Relaxed structures: MoMnCo6

In MoMnCo6, every Co atom was replaced by Ni, Cu or Ir. Each began in the structure of MoMnCo6, and the atoms and the lattice relaxed within its symmetry.

MoMnCo6 (P-6m2), spin-polarized, relaxed in PBEsol (doubtful):
{"group": "P-6m2", "cell": {"a": 4.983, "c": 3.974}, "sites": [["Co", "3j", 0.0004, 0.5002, 0], ["Co", "3k", 0.3448, 0.1724, 0.5], ["Mn", "1d", "1/3", "2/3", 0.5], ["Mo", "1a", 0, 0, 0]]}

MoMnCo6 (P-6m2), spin-polarized, relaxed in HSE06 (doubtful):
{"group": "P-6m2", "cell": {"a": 5.23, "c": 4.419}, "sites": [["Co", "3j", 0.5038, 0.0076, 0], ["Co", "3k", 0.3187, 0.1594, 0.5], ["Mn", "1d", "1/3", "2/3", 0.5], ["Mo", "1a", 0, 0, 0]]}

MoMnNi6 (P-6m2), spin-polarized, relaxed in PBEsol:
{"group": "P-6m2", "cell": {"a": 5.01, "c": 4.102}, "sites": [["Mn", "1d", "1/3", "2/3", 0.5], ["Mo", "1a", 0, 0, 0], ["Ni", "3j", 0.5024, 0.0047, 0], ["Ni", "3k", 0.3378, 0.1689, 0.5]]}

MoMnCu6 (P-6m2), spin-polarized, not the ground state, relaxed in PBEsol:
{"group": "P-6m2", "cell": {"a": 5.215, "c": 4.167}, "sites": [["Cu", "3j", 0.5061, 0.0122, 0], ["Cu", "3k", 0.3356, 0.1678, 0.5], ["Mn", "1d", "1/3", "2/3", 0.5], ["Mo", "1a", 0, 0, 0]]}

MoMnCu6 (P-6m2), spin-polarized, not the ground state, relaxed in HSE06:
{"group": "P-6m2", "cell": {"a": 5.335, "c": 4.237}, "sites": [["Cu", "3j", 0.51, 0.02, 0], ["Cu", "3k", 0.3322, 0.1661, 0.5], ["Mn", "1d", "1/3", "2/3", 0.5], ["Mo", "1a", 0, 0, 0]]}

MoMnIr6 (P-6m2), spin-polarized, not the ground state, relaxed in r2SCAN:
{"group": "P-6m2", "cell": {"a": 5.476, "c": 4.37}, "sites": [["Ir", "3j", 0.0015, 0.5008, 0], ["Ir", "3k", 0.3347, 0.1673, 0.5], ["Mn", "1d", "1/3", "2/3", 0.5], ["Mo", "1a", 0, 0, 0]]}

MoMnIr6 (P-6m2), spin-polarized, not the ground state, relaxed in PBEsol:
{"group": "P-6m2", "cell": {"a": 5.437, "c": 4.331}, "sites": [["Ir", "3j", 0.004, 0.502, 0], ["Ir", "3k", 0.3348, 0.1674, 0.5], ["Mn", "1d", "1/3", "2/3", 0.5], ["Mo", "1a", 0, 0, 0]]}

MoMnIr6 (P-6m2), spin-polarized, not the ground state, relaxed in HSE06:
{"group": "P-6m2", "cell": {"a": 5.462, "c": 4.365}, "sites": [["Ir", "3j", 0.5, 0.0001, 0], ["Ir", "3k", 0.3353, 0.1677, 0.5], ["Mn", "1d", "1/3", "2/3", 0.5], ["Mo", "1a", 0, 0, 0]]}

MoMnCu6 (P-6m2), held on the lattice of MoMnCo6, spin-polarized, relaxed in r2SCAN:
{"group": "P-6m2", "cell": {"a": 5.031, "c": 4.155}, "sites": [["Cu", "3j", 0.5054, 0.0109, 0], ["Cu", "3k", 0.3377, 0.1689, 0.5], ["Mn", "1d", "1/3", "2/3", 0.5], ["Mo", "1a", 0, 0, 0]]}

MoMnCu6 (P-6m2), held on the lattice of MoMnCo6, spin-polarized, relaxed in PBEsol:
{"group": "P-6m2", "cell": {"a": 4.983, "c": 3.974}, "sites": [["Cu", "3j", 0.5037, 0.0074, 0], ["Cu", "3k", 0.3402, 0.1701, 0.5], ["Mn", "1d", "1/3", "2/3", 0.5], ["Mo", "1a", 0, 0, 0]]}

MoMnCu6 (P-6m2), held on the lattice of MoMnCo6, spin-polarized, relaxed in HSE06:
{"group": "P-6m2", "cell": {"a": 5.238, "c": 4.367}, "sites": [["Cu", "3j", 0.5083, 0.0166, 0], ["Cu", "3k", 0.3324, 0.1662, 0.5], ["Mn", "1d", "1/3", "2/3", 0.5], ["Mo", "1a", 0, 0, 0]]}
